Relaxed structures from a DFT study of Os on Mo's site in free-standing monolayer 2H-MoSe2

They can include metastable forms and reference structures, such as a clean host or a free molecule. Learned potentials proposed many of the starting structures, and made any amorphous part.

A slab (Mo35OsSe72, charge -2), relaxed in HSE06:
108
Lattice="19.6876 0 0 -9.8438 17.05 0 0 0 19" pbc="T T F"
Se 3.313 1.928 7.838
Se 13.156 1.884 7.849
Se 1.627 4.738 7.834
Se -1.621 4.815 7.761
Se 3.27 7.575 7.848
Se -4.925 10.438 7.849
Se -1.648 10.437 7.845
Se 1.625 10.42 7.847
Se 4.902 10.396 7.85
Se 8.201 10.406 7.85
Se 3.251 13.238 7.845
Se -6.576 13.286 7.847
Se -0.014 13.262 7.847
Se 8.079 15.984 7.778
Se -4.901 16.109 7.824
Se -1.635 16.105 7.847
Se 4.873 16.059 7.839
Se 16.477 1.837 7.904
Se 6.582 1.897 7.856
Se 9.864 1.893 7.852
Se 8.218 4.734 7.852
Se 11.515 4.728 7.856
Se 14.814 4.721 7.868
Se 4.924 4.754 7.856
Se -3.276 7.604 7.85
Se -0.002 7.593 7.858
Se 6.566 7.574 7.852
Se 9.858 7.571 7.854
Se 13.143 7.572 7.851
Se 11.491 10.421 7.858
Se 6.521 13.209 7.856
Se 9.845 13.249 7.853
Se -3.292 13.275 7.857
Se 1.632 16.095 7.853
Se -8.229 16.184 7.927
Se -0.032 1.742 8.022
Mo 3.396 0.072 9.5
Mo 8.225 2.842 9.5
Mo 11.509 2.831 9.5
Mo 14.797 2.803 9.5
Mo 1.725 2.878 9.5
Mo 4.943 2.861 9.5
Mo -1.661 3.066 9.5
Mo -3.214 5.719 9.5
Mo -0.019 5.693 9.5
Mo 3.261 5.694 9.5
Mo 6.576 5.686 9.5
Mo 9.863 5.676 9.5
Mo 13.155 5.68 9.5
Mo -4.92 8.545 9.5
Mo 1.64 8.538 9.5
Mo 4.912 8.512 9.5
Mo 8.21 8.518 9.5
Mo 11.5 8.519 9.5
Mo -1.644 8.556 9.5
Mo 6.543 11.326 9.5
Mo -6.557 11.389 9.5
Mo -3.285 11.378 9.5
Mo -0.011 11.373 9.5
Mo 3.262 11.353 9.5
Mo 9.837 11.357 9.5
Mo -8.203 14.21 9.5
Mo -4.935 14.231 9.5
Mo -1.643 14.217 9.5
Mo 1.623 14.197 9.5
Mo 4.873 14.178 9.501
Mo 8.163 14.152 9.501
Os 9.616 16.733 9.501
Mo 6.533 16.907 9.501
Mo -3.27 17.037 9.5
Mo 0.001 17.047 9.5
Mo 3.273 17.034 9.5
Se -0.032 1.742 10.979
Se 16.477 1.837 11.097
Se 6.582 1.897 11.143
Se 9.863 1.893 11.148
Se 8.218 4.734 11.147
Se 11.515 4.728 11.144
Se 14.814 4.722 11.132
Se 4.924 4.754 11.144
Se -3.276 7.604 11.149
Se -0.002 7.594 11.141
Se 6.566 7.574 11.147
Se 9.858 7.571 11.146
Se 13.143 7.572 11.149
Se 11.491 10.421 11.142
Se 6.521 13.209 11.145
Se 9.846 13.248 11.148
Se -3.292 13.275 11.143
Se 1.631 16.095 11.148
Se -8.228 16.184 11.075
Se 3.313 1.928 11.162
Se 13.156 1.884 11.152
Se 1.627 4.738 11.166
Se -1.621 4.815 11.239
Se 3.27 7.575 11.152
Se -4.925 10.438 11.151
Se -1.648 10.437 11.155
Se 1.625 10.42 11.153
Se 4.902 10.396 11.15
Se 8.201 10.406 11.151
Se 3.25 13.238 11.155
Se -6.575 13.286 11.154
Se -0.014 13.262 11.152
Se 8.079 15.983 11.223
Se -4.901 16.109 11.176
Se -1.635 16.105 11.153
Se 4.872 16.059 11.162

A slab (Mo35OsSe72, charge +2), relaxed in HSE06:
108
Lattice="19.6876 0 0 -9.8438 17.05 0 0 0 19" pbc="T T F"
Se 3.291 1.897 7.844
Se 6.568 1.897 7.847
Se 9.846 1.896 7.847
Se 13.124 1.897 7.846
Se 16.401 1.897 7.842
Se -1.639 4.734 7.846
Se 1.643 4.735 7.846
Se 4.929 4.735 7.848
Se 8.207 4.736 7.848
Se 11.485 4.736 7.847
Se 14.763 4.736 7.846
Se -3.282 7.573 7.849
Se 0.002 7.575 7.849
Se 6.567 7.575 7.847
Se 9.846 7.574 7.848
Se 13.124 7.575 7.847
Se -4.924 10.417 7.85
Se -1.64 10.417 7.849
Se 1.645 10.417 7.849
Se 4.929 10.417 7.85
Se 8.207 10.414 7.847
Se 11.485 10.413 7.847
Se -6.561 13.26 7.847
Se -3.28 13.26 7.849
Se 0.002 13.262 7.849
Se 3.285 13.26 7.849
Se 6.565 13.259 7.846
Se 9.846 13.251 7.843
Se -4.92 16.102 7.847
Se 1.644 16.106 7.849
Se 4.924 16.102 7.846
Se 0.003 1.877 7.868
Se 3.287 7.573 7.85
Se -8.214 16.109 7.867
Se -1.64 16.106 7.85
Se 8.219 16.109 7.868
Mo 3.279 0.001 9.501
Mo 6.558 0.005 9.501
Mo 9.846 0.004 9.5
Mo 13.134 0.004 9.5
Mo 16.412 0.002 9.5
Mo 1.644 2.837 9.5
Mo 4.926 2.84 9.501
Mo 8.206 2.842 9.501
Mo 11.486 2.842 9.5
Mo 14.766 2.841 9.5
Mo 18.048 2.835 9.5
Mo 0.002 5.675 9.5
Mo 3.285 5.673 9.501
Mo 6.566 5.682 9.501
Mo 9.846 5.682 9.501
Mo 13.125 5.682 9.5
Mo 16.407 5.673 9.5
Mo -1.64 8.52 9.5
Mo 1.645 8.52 9.5
Mo 4.929 8.521 9.501
Mo 8.206 8.522 9.501
Mo 11.486 8.522 9.5
Mo 14.763 8.521 9.5
Mo -3.283 11.366 9.5
Mo 0.003 11.365 9.5
Mo 3.288 11.366 9.5
Mo 6.573 11.369 9.5
Mo 9.847 11.364 9.501
Mo 13.118 11.368 9.5
Mo -8.205 14.21 9.5
Mo -4.925 14.21 9.501
Mo -1.641 14.21 9.5
Mo 1.645 14.211 9.5
Mo 4.93 14.21 9.5
Mo 8.209 14.208 9.5
Os -9.841 17.048 9.5
Se 0.002 1.877 11.132
Se -8.214 16.109 11.134
Se 8.219 16.109 11.132
Se 3.291 1.897 11.158
Se 6.568 1.897 11.155
Se 9.846 1.896 11.154
Se 13.124 1.897 11.153
Se 16.401 1.897 11.157
Se -1.639 4.734 11.153
Se 1.643 4.735 11.155
Se 4.929 4.735 11.154
Se 8.207 4.736 11.154
Se 11.485 4.736 11.154
Se 14.763 4.736 11.153
Se -3.282 7.573 11.15
Se 0.002 7.575 11.151
Se 3.286 7.573 11.151
Se 6.567 7.575 11.155
Se 9.846 7.574 11.154
Se 13.125 7.575 11.154
Se -4.924 10.417 11.151
Se -1.64 10.417 11.151
Se 1.645 10.417 11.151
Se 4.928 10.417 11.151
Se 8.207 10.414 11.154
Se 11.485 10.413 11.154
Se -6.561 13.26 11.154
Se -3.28 13.26 11.152
Se 0.002 13.261 11.151
Se 3.285 13.26 11.151
Se 6.565 13.26 11.154
Se 9.846 13.251 11.157
Se -4.92 16.102 11.154
Se -1.64 16.105 11.151
Se 1.644 16.106 11.151
Se 4.924 16.102 11.154

A slab (Mo35OsSe72, charge +1, net moment 1 μB), relaxed in HSE06:
108
Lattice="19.6876 0 0 -9.8438 17.05 0 0 0 19" pbc="T T F"
Se 3.317 1.915 7.84
Se 6.581 1.9 7.848
Se 9.851 1.897 7.846
Se 13.124 1.893 7.844
Se 16.406 1.885 7.848
Se -1.63 4.713 7.847
Se 1.648 4.746 7.833
Se 4.936 4.749 7.848
Se 8.213 4.741 7.846
Se 11.49 4.738 7.847
Se 14.769 4.729 7.85
Se -3.283 7.567 7.85
Se 3.283 7.577 7.847
Se 6.568 7.582 7.846
Se 9.848 7.581 7.846
Se 13.126 7.577 7.846
Se -4.931 10.422 7.849
Se -1.649 10.414 7.847
Se 1.633 10.413 7.847
Se 4.915 10.413 7.846
Se 8.201 10.418 7.844
Se 11.48 10.425 7.849
Se 6.541 13.244 7.846
Se -6.577 13.281 7.846
Se -0.009 13.257 7.846
Se 3.266 13.252 7.844
Se 9.835 13.264 7.846
Se -4.909 16.104 7.832
Se -1.64 16.104 7.846
Se 1.632 16.1 7.846
Se 4.897 16.092 7.847
Se 8.141 16.066 7.822
Se 0.033 1.831 7.909
Se -0.003 7.568 7.852
Se -3.29 13.263 7.851
Se -8.24 16.162 7.907
Mo 3.345 0.038 9.5
Mo 6.566 0.001 9.498
Mo 9.843 0.002 9.497
Mo 13.115 0 9.498
Mo 8.216 2.847 9.498
Mo 11.49 2.842 9.498
Mo 14.766 2.83 9.499
Mo 18.049 2.822 9.501
Mo 1.705 2.877 9.501
Mo 4.946 2.856 9.499
Mo -3.272 5.666 9.499
Mo 0.006 5.665 9.5
Mo 3.284 5.686 9.499
Mo 6.574 5.691 9.498
Mo 9.851 5.687 9.498
Mo 13.129 5.683 9.498
Mo -1.645 8.519 9.498
Mo 1.64 8.519 9.498
Mo 4.923 8.523 9.498
Mo 8.207 8.529 9.497
Mo 11.487 8.528 9.498
Mo 14.762 8.522 9.498
Mo -6.572 11.382 9.498
Mo -3.289 11.365 9.498
Mo -0.008 11.362 9.497
Mo 3.274 11.361 9.497
Mo 6.558 11.358 9.497
Mo 9.834 11.371 9.498
Mo -4.934 14.222 9.498
Mo -1.646 14.21 9.497
Mo 1.632 14.204 9.497
Mo 4.904 14.198 9.498
Mo 8.174 14.208 9.499
Mo 11.469 14.219 9.499
Mo 6.549 17.024 9.499
Os 9.685 16.956 9.501
Se 0.033 1.831 11.094
Se 6.582 1.9 11.15
Se 9.851 1.896 11.15
Se 4.937 4.75 11.15
Se 8.213 4.741 11.15
Se 11.489 4.738 11.149
Se 14.768 4.729 11.148
Se -3.283 7.568 11.147
Se -0.003 7.57 11.146
Se 3.283 7.579 11.15
Se 6.568 7.582 11.15
Se 9.848 7.581 11.149
Se -4.931 10.423 11.147
Se -1.648 10.415 11.149
Se 1.633 10.414 11.148
Se 4.915 10.413 11.149
Se 11.48 10.424 11.147
Se 6.54 13.243 11.149
Se -3.289 13.263 11.145
Se -0.009 13.257 11.148
Se -1.639 16.104 11.149
Se 1.632 16.099 11.149
Se 4.896 16.091 11.15
Se -8.239 16.161 11.094
Se 3.318 1.915 11.16
Se 13.123 1.893 11.152
Se 16.404 1.884 11.152
Se -1.631 4.714 11.152
Se 1.648 4.747 11.167
Se 13.125 7.578 11.15
Se 8.201 10.418 11.151
Se -6.576 13.28 11.151
Se 3.266 13.252 11.15
Se 9.835 13.263 11.151
Se -4.908 16.103 11.166
Se 8.139 16.065 11.178

A slab (Mo35OsSe72, charge +1, net moment 1 μB), relaxed in HSE06:
108
Lattice="19.6876 0 0 -9.8438 17.05 0 0 0 19" pbc="T T F"
Se 3.28 1.887 7.85
Se 6.562 1.895 7.848
Se 9.835 1.899 7.849
Se 13.104 1.902 7.849
Se 16.368 1.918 7.841
Se -1.65 4.749 7.835
Se 11.473 4.743 7.849
Se 6.56 7.579 7.849
Se 9.837 7.582 7.849
Se 13.118 7.584 7.849
Se -4.917 10.414 7.849
Se -1.635 10.414 7.85
Se 11.485 10.42 7.846
Se -6.542 13.246 7.847
Se -3.268 13.253 7.846
Se 0.007 13.258 7.849
Se 6.575 13.282 7.847
Se 9.851 13.266 7.847
Se -8.142 16.069 7.823
Se -4.898 16.094 7.849
Se -1.634 16.101 7.848
Se 1.637 16.106 7.848
Se 4.907 16.106 7.832
Se -0.035 1.835 7.908
Se 1.629 4.715 7.851
Se 4.917 4.731 7.853
Se 8.196 4.739 7.85
Se 14.75 4.752 7.85
Se -3.285 7.58 7.85
Se 0.001 7.57 7.855
Se 3.281 7.569 7.854
Se 1.646 10.415 7.85
Se 4.929 10.423 7.852
Se 8.205 10.426 7.85
Se 3.288 13.264 7.852
Se 8.238 16.164 7.906
Mo 6.57 0.001 9.501
Mo 9.843 0.003 9.5
Mo 13.119 0.002 9.5
Mo 16.341 0.04 9.5
Mo 1.636 2.823 9.503
Mo 4.92 2.832 9.502
Mo 8.195 2.844 9.501
Mo 11.469 2.848 9.501
Mo 14.739 2.858 9.501
Mo 17.98 2.879 9.502
Mo -0.008 5.667 9.503
Mo 3.271 5.668 9.503
Mo 6.556 5.684 9.502
Mo 9.835 5.689 9.501
Mo 13.112 5.693 9.501
Mo 16.401 5.688 9.502
Mo -1.642 8.521 9.502
Mo 1.643 8.52 9.502
Mo 4.924 8.524 9.502
Mo 8.199 8.53 9.501
Mo 11.479 8.531 9.5
Mo 14.762 8.525 9.501
Mo -6.56 11.36 9.499
Mo -3.276 11.363 9.5
Mo 0.006 11.363 9.501
Mo 3.287 11.367 9.5
Mo 6.571 11.384 9.499
Mo 9.851 11.373 9.499
Mo -8.176 14.21 9.499
Mo -4.906 14.199 9.499
Mo -1.634 14.206 9.5
Mo 1.644 14.212 9.499
Mo 4.932 14.224 9.499
Mo 8.217 14.222 9.499
Os -9.688 16.96 9.5
Mo -6.551 17.026 9.501
Se -0.036 1.833 11.095
Se 0.001 7.571 11.15
Se 4.929 10.425 11.149
Se 8.206 10.427 11.149
Se 3.288 13.265 11.147
Se 8.238 16.163 11.093
Se 3.281 1.885 11.154
Se 6.562 1.894 11.155
Se 9.835 1.897 11.153
Se 13.104 1.901 11.151
Se 16.367 1.916 11.161
Se -1.651 4.748 11.17
Se 1.629 4.715 11.155
Se 4.917 4.731 11.152
Se 8.197 4.739 11.153
Se 11.473 4.743 11.153
Se 14.749 4.751 11.153
Se -3.286 7.58 11.153
Se 3.281 7.57 11.151
Se 6.561 7.58 11.154
Se 9.838 7.583 11.152
Se 13.117 7.584 11.153
Se -4.917 10.416 11.152
Se -1.635 10.415 11.152
Se 1.647 10.417 11.152
Se 11.484 10.421 11.153
Se -6.543 13.246 11.151
Se -3.268 13.254 11.153
Se 0.007 13.259 11.151
Se 6.575 13.282 11.151
Se 9.851 13.266 11.151
Se -8.143 16.067 11.177
Se -4.898 16.093 11.152
Se -1.634 16.101 11.151
Se 1.637 16.105 11.151
Se 4.907 16.105 11.166

A slab (Mo35OsSe72), relaxed in HSE06:
108
Lattice="19.6876 0 0 -9.8438 17.05 0 0 0 19" pbc="T T F"
Se 3.362 1.936 7.833
Se 9.861 1.892 7.849
Se 13.13 1.885 7.846
Se -1.617 4.691 7.847
Se 1.661 4.74 7.826
Se 8.223 4.743 7.85
Se 3.283 7.578 7.846
Se 6.573 7.587 7.849
Se 13.131 7.576 7.849
Se -1.653 10.409 7.85
Se 1.626 10.406 7.849
Se 4.907 10.406 7.848
Se 8.201 10.421 7.846
Se -0.016 13.25 7.85
Se 3.253 13.241 7.845
Se 6.521 13.227 7.849
Se -6.588 13.297 7.849
Se 8.081 16.026 7.782
Se -4.904 16.111 7.827
Se -1.636 16.098 7.847
Se 1.627 16.09 7.848
Se 0.071 1.777 7.95
Se 6.603 1.897 7.852
Se 16.418 1.867 7.852
Se 11.499 4.735 7.851
Se 14.78 4.718 7.855
Se 4.948 4.763 7.852
Se -3.279 7.559 7.854
Se -0.002 7.556 7.857
Se 9.854 7.583 7.851
Se -4.934 10.425 7.854
Se 11.48 10.433 7.855
Se -3.298 13.265 7.858
Se 9.829 13.276 7.853
Se 4.877 16.079 7.85
Se -8.261 16.215 7.947
Mo 3.391 0.088 9.501
Mo 8.234 2.848 9.5
Mo 11.501 2.838 9.5
Mo 14.773 2.815 9.5
Mo 18.062 2.804 9.5
Mo 1.775 2.886 9.499
Mo 4.974 2.868 9.5
Mo 0.013 5.649 9.5
Mo -3.26 5.654 9.5
Mo 3.284 5.695 9.5
Mo 6.587 5.7 9.5
Mo 9.86 5.688 9.5
Mo 13.138 5.68 9.5
Mo -1.645 8.513 9.5
Mo 1.641 8.515 9.5
Mo 4.921 8.522 9.5
Mo 8.211 8.534 9.5
Mo 11.492 8.531 9.5
Mo 14.765 8.52 9.5
Mo 6.548 11.346 9.5
Mo -6.574 11.392 9.5
Mo -3.29 11.363 9.5
Mo -0.014 11.355 9.5
Mo 3.265 11.354 9.5
Mo 9.829 11.378 9.5
Mo -4.942 14.231 9.501
Mo -1.646 14.208 9.5
Mo 1.625 14.195 9.5
Mo 4.885 14.182 9.5
Mo 8.144 14.204 9.5
Mo 11.463 14.234 9.5
Os 9.559 16.877 9.5
Mo -3.266 17.04 9.5
Mo 0.001 17.044 9.5
Mo 3.261 17.042 9.5
Mo 6.537 16.995 9.5
Se 0.071 1.777 11.05
Se 6.602 1.898 11.148
Se 16.418 1.867 11.147
Se 11.499 4.735 11.15
Se 14.78 4.718 11.145
Se 4.948 4.763 11.148
Se -3.279 7.558 11.146
Se -0.002 7.556 11.143
Se 9.854 7.583 11.15
Se -4.934 10.425 11.147
Se 11.48 10.432 11.146
Se -3.298 13.265 11.143
Se 9.828 13.276 11.148
Se 4.878 16.079 11.15
Se -8.261 16.216 11.054
Se 3.362 1.937 11.167
Se 9.862 1.892 11.151
Se 13.13 1.885 11.154
Se -1.617 4.691 11.152
Se 1.66 4.74 11.173
Se 8.223 4.743 11.151
Se 3.283 7.578 11.153
Se 6.573 7.587 11.151
Se 13.131 7.576 11.151
Se -1.652 10.409 11.151
Se 1.626 10.406 11.151
Se 4.907 10.406 11.152
Se 8.2 10.421 11.154
Se -0.016 13.249 11.151
Se 3.253 13.241 11.155
Se 6.521 13.227 11.151
Se -6.588 13.297 11.152
Se 8.081 16.026 11.218
Se -4.904 16.112 11.174
Se -1.636 16.098 11.154
Se 1.627 16.09 11.152

A slab (Mo35OsSe72), relaxed in HSE06:
108
Lattice="19.6876 0 0 -9.8438 17.05 0 0 0 19" pbc="T T F"
Se 6.558 1.888 7.846
Se 9.827 1.896 7.849
Se 16.325 1.941 7.833
Se -1.66 4.744 7.826
Se 1.618 4.693 7.848
Se 11.465 4.747 7.849
Se -3.283 7.582 7.846
Se 6.558 7.58 7.849
Se 13.115 7.592 7.849
Se -4.907 10.411 7.847
Se -1.625 10.409 7.849
Se 1.653 10.412 7.849
Se 11.487 10.426 7.846
Se -6.522 13.232 7.849
Se -3.253 13.244 7.845
Se 0.017 13.253 7.849
Se 6.588 13.302 7.848
Se -8.082 16.033 7.783
Se -4.876 16.082 7.849
Se -1.625 16.094 7.847
Se 1.637 16.102 7.846
Se 4.905 16.116 7.826
Se -0.073 1.784 7.947
Se 3.272 1.871 7.852
Se 13.085 1.901 7.852
Se 4.909 4.722 7.854
Se 8.189 4.739 7.85
Se 14.74 4.767 7.852
Se 0.002 7.559 7.857
Se 3.279 7.562 7.854
Se 9.834 7.588 7.85
Se 4.935 10.429 7.853
Se 8.209 10.437 7.854
Se 3.299 13.268 7.857
Se 9.859 13.281 7.852
Se 8.263 16.22 7.947
Mo 16.298 0.092 9.5
Mo 1.625 2.806 9.5
Mo 4.916 2.82 9.5
Mo 8.188 2.842 9.5
Mo 11.455 2.852 9.5
Mo 14.713 2.872 9.5
Mo 17.912 2.89 9.5
Mo -3.284 5.699 9.5
Mo -0.013 5.652 9.5
Mo 3.261 5.658 9.5
Mo 6.55 5.684 9.5
Mo 9.828 5.693 9.5
Mo 13.101 5.704 9.499
Mo -4.921 8.526 9.499
Mo -1.64 8.518 9.5
Mo 1.645 8.516 9.5
Mo 4.923 8.524 9.5
Mo 8.196 8.535 9.5
Mo 11.476 8.538 9.5
Mo -6.548 11.351 9.5
Mo -3.264 11.357 9.5
Mo 0.014 11.358 9.5
Mo 3.291 11.367 9.5
Mo 6.574 11.397 9.5
Mo 9.859 11.383 9.5
Mo -8.145 14.209 9.5
Mo -4.884 14.186 9.5
Mo -1.624 14.198 9.5
Mo 1.647 14.211 9.5
Mo 4.943 14.235 9.5
Mo 8.225 14.238 9.5
Os -9.559 16.887 9.5
Mo -6.534 16.999 9.5
Mo -3.26 17.045 9.5
Mo 0 17.048 9.5
Mo 3.267 17.044 9.5
Se -0.073 1.784 11.054
Se 3.272 1.871 11.148
Se 13.085 1.901 11.148
Se 4.909 4.722 11.146
Se 8.19 4.739 11.149
Se 11.465 4.747 11.15
Se 14.74 4.767 11.148
Se 0.002 7.559 11.143
Se 3.279 7.562 11.146
Se 9.834 7.588 11.149
Se 4.935 10.429 11.146
Se 8.209 10.437 11.145
Se 3.299 13.269 11.143
Se 9.859 13.281 11.148
Se 8.263 16.221 11.053
Se 6.559 1.888 11.154
Se 9.827 1.896 11.15
Se 16.325 1.941 11.167
Se -1.66 4.744 11.174
Se 1.618 4.693 11.152
Se -3.283 7.582 11.153
Se 6.558 7.58 11.151
Se 13.115 7.592 11.15
Se -4.907 10.411 11.152
Se -1.625 10.409 11.15
Se 1.653 10.412 11.15
Se 11.487 10.426 11.153
Se -6.522 13.232 11.15
Se -3.252 13.244 11.155
Se 0.017 13.253 11.15
Se 6.588 13.302 11.152
Se -8.082 16.033 11.217
Se -4.876 16.082 11.15
Se -1.625 16.094 11.152
Se 1.637 16.102 11.153
Se 4.905 16.116 11.174

A slab (Mo35OsSe72, charge -1, net moment 1 μB), relaxed in HSE06:
108
Lattice="19.6876 0 0 -9.8438 17.05 0 0 0 19" pbc="T T F"
Se 3.316 1.922 7.848
Se 9.859 1.896 7.849
Se 13.142 1.89 7.847
Se -1.626 4.781 7.807
Se 1.637 4.759 7.825
Se 3.276 7.584 7.846
Se 6.565 7.58 7.849
Se 13.132 7.58 7.849
Se -4.93 10.436 7.85
Se -1.649 10.43 7.846
Se 1.628 10.423 7.846
Se 4.905 10.406 7.847
Se 8.199 10.413 7.847
Se 3.256 13.246 7.842
Se -6.576 13.288 7.848
Se -0.01 13.262 7.846
Se 8.089 16.006 7.783
Se -4.888 16.1 7.817
Se -1.63 16.104 7.845
Se 1.633 16.098 7.847
Se 4.883 16.075 7.845
Se 6.582 1.898 7.854
Se 16.441 1.863 7.875
Se 8.213 4.739 7.85
Se 11.5 4.735 7.851
Se 14.788 4.73 7.858
Se 4.927 4.755 7.853
Se -3.284 7.594 7.85
Se -0.002 7.593 7.855
Se 9.851 7.578 7.85
Se 11.484 10.427 7.855
Se 6.524 13.22 7.851
Se -3.288 13.27 7.854
Se 9.838 13.258 7.853
Se -8.231 16.183 7.928
Se 0.011 1.759 7.983
Mo 3.407 0.038 9.5
Mo 9.849 0 9.498
Mo 8.223 2.845 9.498
Mo 11.501 2.838 9.498
Mo 14.777 2.827 9.499
Mo 1.715 2.913 9.5
Mo 4.949 2.863 9.499
Mo -1.644 2.963 9.5
Mo -3.259 5.701 9.499
Mo 0.001 5.695 9.499
Mo 3.269 5.702 9.499
Mo 6.573 5.693 9.499
Mo 9.855 5.684 9.498
Mo 13.14 5.685 9.498
Mo -4.926 8.54 9.499
Mo -1.646 8.544 9.499
Mo 1.641 8.538 9.499
Mo 4.916 8.522 9.499
Mo 8.207 8.525 9.499
Mo 11.491 8.526 9.499
Mo 6.545 11.338 9.499
Mo -6.566 11.389 9.5
Mo -3.286 11.374 9.499
Mo -0.01 11.372 9.498
Mo 3.266 11.361 9.498
Mo 9.833 11.365 9.5
Mo -8.209 14.216 9.501
Mo -4.928 14.227 9.5
Mo -1.64 14.214 9.498
Mo 1.628 14.201 9.498
Mo 4.883 14.183 9.499
Mo 8.156 14.175 9.5
Os 9.613 16.788 9.501
Mo -3.264 17.038 9.499
Mo 3.27 17.043 9.498
Mo 6.545 16.954 9.499
Se 0.011 1.759 11.017
Se 6.583 1.898 11.144
Se 9.859 1.896 11.148
Se 13.142 1.89 11.15
Se 16.44 1.863 11.123
Se 8.213 4.739 11.147
Se 11.5 4.735 11.145
Se 14.787 4.729 11.14
Se 4.927 4.755 11.145
Se -3.284 7.594 11.148
Se -0.001 7.593 11.143
Se 6.565 7.58 11.148
Se 9.851 7.577 11.147
Se 13.132 7.58 11.149
Se -4.929 10.436 11.149
Se 11.484 10.426 11.144
Se 6.523 13.22 11.148
Se -3.287 13.27 11.144
Se 9.838 13.258 11.147
Se 1.633 16.098 11.149
Se -8.23 16.183 11.073
Se 3.317 1.922 11.152
Se -1.627 4.782 11.191
Se 1.638 4.759 11.174
Se 3.276 7.585 11.152
Se -1.648 10.43 11.152
Se 1.628 10.423 11.151
Se 4.905 10.406 11.151
Se 8.199 10.413 11.151
Se 3.255 13.246 11.154
Se -6.576 13.288 11.152
Se -0.01 13.262 11.15
Se 8.088 16.006 11.217
Se -4.886 16.1 11.182
Se -1.629 16.104 11.152
Se 4.882 16.075 11.152

A slab (Mo35OsSe72, charge -2), relaxed in HSE06:
108
Lattice="19.6876 0 0 -9.8438 17.05 0 0 0 19" pbc="T T F"
Se -1.632 4.759 7.816
Se 1.633 4.759 7.816
Se -3.28 7.585 7.85
Se 3.28 7.585 7.85
Se -4.914 10.42 7.848
Se -1.635 10.415 7.846
Se 1.636 10.415 7.846
Se 4.914 10.42 7.848
Se -3.26 13.246 7.85
Se 0 13.249 7.845
Se 3.261 13.246 7.85
Se -4.84 16.07 7.81
Se -1.62 16.092 7.847
Se 1.62 16.092 7.846
Se 4.84 16.069 7.81
Se 3.293 1.892 7.865
Se 6.572 1.892 7.854
Se 9.844 1.896 7.851
Se 13.115 1.892 7.854
Se 16.394 1.892 7.865
Se 4.917 4.745 7.857
Se 8.202 4.742 7.854
Se 11.486 4.742 7.854
Se 14.77 4.745 7.856
Se 0 7.58 7.857
Se 6.563 7.587 7.852
Se 9.844 7.589 7.853
Se 13.125 7.587 7.852
Se 8.202 10.437 7.855
Se 11.486 10.438 7.855
Se -6.539 13.262 7.851
Se 6.539 13.262 7.85
Se 9.844 13.289 7.861
Se -8.104 16.111 7.858
Se 8.104 16.111 7.858
Se 0 1.709 8.01
Mo 8.209 2.844 9.5
Mo 11.479 2.844 9.5
Mo -1.683 2.932 9.5
Mo 1.682 2.933 9.5
Mo 4.941 2.85 9.5
Mo 14.747 2.85 9.5
Mo -3.263 5.699 9.5
Mo 0 5.684 9.5
Mo 3.263 5.699 9.5
Mo 6.562 5.696 9.5
Mo 9.844 5.692 9.5
Mo 13.126 5.696 9.5
Mo -4.919 8.532 9.5
Mo -1.642 8.532 9.5
Mo 1.642 8.532 9.5
Mo 4.919 8.531 9.5
Mo 8.202 8.538 9.5
Mo 11.486 8.538 9.5
Mo -6.545 11.369 9.5
Mo -3.269 11.357 9.5
Mo 0 11.36 9.5
Mo 3.269 11.357 9.5
Mo 6.545 11.369 9.5
Mo 9.844 11.385 9.5
Mo -8.157 14.214 9.5
Mo -4.882 14.204 9.5
Mo -1.625 14.197 9.5
Mo 1.625 14.197 9.5
Mo 4.883 14.204 9.5
Mo 8.157 14.214 9.5
Os 9.844 16.705 9.5
Mo -6.39 17.016 9.5
Mo -3.248 17.029 9.5
Mo 0 17.046 9.5
Mo 3.248 17.029 9.5
Mo 6.39 17.016 9.5
Se 0 1.709 10.99
Se 3.293 1.892 11.135
Se 6.573 1.892 11.146
Se 9.844 1.896 11.149
Se 13.115 1.892 11.146
Se 16.394 1.892 11.135
Se 4.918 4.745 11.143
Se 8.202 4.742 11.146
Se 11.486 4.742 11.146
Se 14.77 4.745 11.143
Se 0 7.58 11.143
Se 6.563 7.587 11.148
Se 9.844 7.589 11.146
Se 13.125 7.587 11.148
Se 8.202 10.437 11.145
Se 11.486 10.437 11.145
Se 3.26 13.246 11.15
Se -6.539 13.262 11.15
Se 6.539 13.262 11.15
Se 9.844 13.289 11.139
Se -8.104 16.111 11.143
Se 8.104 16.111 11.142
Se -1.632 4.759 11.184
Se 1.633 4.76 11.184
Se -3.28 7.585 11.15
Se 3.28 7.585 11.15
Se -4.914 10.42 11.151
Se -1.635 10.415 11.153
Se 1.636 10.415 11.153
Se 4.914 10.42 11.151
Se -3.26 13.246 11.15
Se 0 13.249 11.154
Se -4.839 16.069 11.19
Se -1.62 16.092 11.153
Se 1.62 16.092 11.153
Se 4.84 16.069 11.19
